Relaxed point defects in CuAlP4 (P41)

Each is one defect in a periodic cell, named by the atoms that it adds and removes. Nearby atoms may have rearranged, and its site needn't be the most stable one. Unless it was free, the lattice is the bulk crystal's, which may come from another functional.

One interstitial H atom (Al16Cu16HP64, charge +1), loosely relaxed in r2SCAN+rVV10:
97
Lattice="9.9773 0 0 0 9.9773 0 0 0 18.1133" pbc="T T T"
Cu 0.727 0.68 0.949
Cu 0.734 5.66 0.942
Cu 5.725 0.674 0.975
Cu 5.72 5.676 0.955
P 4.108 4.08 1.145
P 9.089 4.068 1.114
P 4.104 9.06 1.137
P 9.096 9.056 1.123
P 9.878 2.336 2.243
P 2.439 4.944 2.242
P 7.429 4.932 2.228
P 9.886 7.319 2.243
P 2.438 9.93 2.234
P 7.437 9.915 2.244
P 4.891 2.336 2.256
P 4.891 7.324 2.258
P 3.38 1.468 3.57
P 8.378 1.464 3.566
Al 1.67 3.158 3.619
Al 6.668 3.154 3.621
P 8.379 6.446 3.559
P 3.382 6.461 3.575
Al 1.673 8.148 3.618
Al 6.669 8.134 3.626
Cu 4.291 0.738 5.476
Cu 9.282 0.739 5.475
Cu 4.292 5.728 5.479
Cu 9.28 5.726 5.473
P 0.904 4.114 5.641
P 5.897 4.116 5.639
P 0.906 9.104 5.64
P 5.895 9.103 5.64
P 0.057 2.448 6.749
P 5.046 2.451 6.748
P 0.056 7.438 6.747
P 2.64 4.889 6.769
P 7.631 4.89 6.77
P 5.045 7.441 6.752
P 2.642 9.877 6.77
P 7.631 9.879 6.768
Al 1.836 1.68 8.135
Al 6.824 1.679 8.134
P 3.525 3.39 8.08
P 8.517 3.389 8.081
Al 1.836 6.67 8.131
Al 6.825 6.671 8.134
P 3.525 8.379 8.085
P 8.517 8.38 8.081
Cu 4.254 4.304 9.99
Cu 9.263 4.307 9.979
Cu 4.254 9.284 9.999
Cu 9.249 9.297 9.988
P 0.887 0.923 10.165
P 5.868 0.908 10.16
P 0.891 5.913 10.163
P 5.869 5.905 10.16
P 7.554 5.054 11.245
P 7.535 0.047 11.269
P 2.548 0.056 11.278
P 5.078 2.645 11.275
P 0.102 2.659 11.287
P 2.551 5.049 11.275
P 0.097 7.647 11.285
P 5.089 7.635 11.293
P 6.621 3.508 12.543
Al 8.321 1.815 12.644
P 1.602 3.536 12.611
Al 3.293 6.85 12.636
P 1.589 8.529 12.611
P 6.597 8.504 12.606
Al 3.305 1.848 12.65
Al 8.315 6.825 12.654
Cu 5.797 4.676 14.22
Cu 0.69 4.254 14.526
Cu 0.685 9.24 14.531
Cu 5.695 9.221 14.524
P 4.042 0.799 14.679
P 9.067 0.88 14.683
P 9.075 5.878 14.693
P 4.031 5.959 14.695
H 5.402 3.168 15.001
P 2.311 0.089 15.848
P 7.347 0.076 15.813
P 9.902 2.547 15.8
P 2.341 5.091 15.816
P 7.329 5.118 15.821
P 9.925 7.53 15.814
P 4.92 7.562 15.849
P 4.829 2.331 15.999
P 6.503 1.542 17.188
P 1.425 1.604 17.152
Al 8.137 3.335 17.194
P 1.459 6.583 17.151
P 6.44 6.595 17.163
Al 3.137 8.307 17.241
Al 8.152 8.289 17.215
Al 3.053 3.371 17.285

One interstitial H atom (Al16Cu16HP64, charge -1), loosely relaxed in r2SCAN+rVV10:
97
Lattice="9.9773 0 0 0 9.9773 0 0 0 18.1133" pbc="T T T"
Cu 5.739 0.663 0.89
Cu 0.721 5.68 0.888
Cu 5.753 5.654 0.914
Cu 0.746 0.725 0.954
P 4.15 9.012 1.037
P 9.137 4.031 1.132
P 4.123 4.063 1.09
P 9.108 9.081 1.093
P 2.444 4.966 2.143
P 2.481 9.866 2.13
P 4.909 2.303 2.198
P 7.457 4.92 2.2
P 4.926 7.313 2.213
P 9.884 7.325 2.204
P 7.447 9.943 2.199
P 0.018 2.382 2.34
P 3.409 1.357 3.474
P 8.401 1.49 3.536
P 3.388 6.467 3.494
P 8.381 6.455 3.53
Al 6.656 3.149 3.584
Al 1.688 8.144 3.554
Al 6.682 8.156 3.578
Al 2.042 3.257 3.763
H 3.477 3.685 4.47
Cu 4.304 0.704 5.428
Cu 4.231 5.711 5.439
Cu 9.262 0.734 5.46
Cu 9.252 5.734 5.464
P 0.876 4.133 5.649
P 5.874 4.122 5.612
P 0.9 9.098 5.595
P 5.903 9.083 5.618
P 5.024 2.442 6.705
P 0.042 2.454 6.729
P 0.048 7.444 6.727
P 5.025 7.428 6.716
P 2.636 9.881 6.725
P 2.593 4.916 6.801
P 7.61 4.873 6.754
P 7.62 9.877 6.763
Al 1.825 1.679 8.101
Al 6.796 1.692 8.106
P 3.514 3.389 8.055
P 8.499 3.385 8.075
Al 1.816 6.693 8.14
Al 6.806 6.659 8.102
P 3.521 8.392 8.054
P 8.505 8.375 8.07
Cu 4.254 4.292 9.973
Cu 9.24 4.305 9.979
Cu 4.255 9.295 9.969
Cu 9.243 9.283 9.981
P 0.881 0.914 10.139
P 5.866 0.924 10.145
P 5.864 5.904 10.142
P 0.87 5.917 10.16
P 2.542 5.043 11.25
P 2.545 0.055 11.251
P 7.532 0.058 11.25
P 0.095 2.649 11.269
P 5.082 2.651 11.283
P 7.53 5.048 11.255
P 0.089 7.643 11.297
P 5.079 7.641 11.268
Al 3.309 1.831 12.644
Al 8.304 1.834 12.638
P 1.6 3.523 12.586
P 6.595 3.525 12.592
Al 3.314 6.818 12.638
Al 8.288 6.824 12.649
P 1.609 8.516 12.596
P 6.584 8.518 12.584
Cu 0.693 4.249 14.5
Cu 5.702 4.245 14.513
Cu 0.702 9.246 14.506
Cu 5.685 9.243 14.501
P 4.075 0.877 14.672
P 9.075 0.883 14.662
P 4.089 5.854 14.658
P 9.062 5.864 14.667
P 2.344 0.104 15.816
P 7.341 0.104 15.793
P 4.932 2.539 15.783
P 9.919 2.543 15.788
P 2.35 5.082 15.794
P 7.347 5.08 15.825
P 4.939 7.519 15.764
P 9.912 7.533 15.77
P 1.458 1.607 17.134
P 6.457 1.597 17.111
P 1.453 6.586 17.097
P 6.456 6.591 17.119
Al 3.161 3.313 17.187
Al 8.161 3.306 17.217
Al 3.162 8.278 17.153
Al 8.147 8.313 17.185
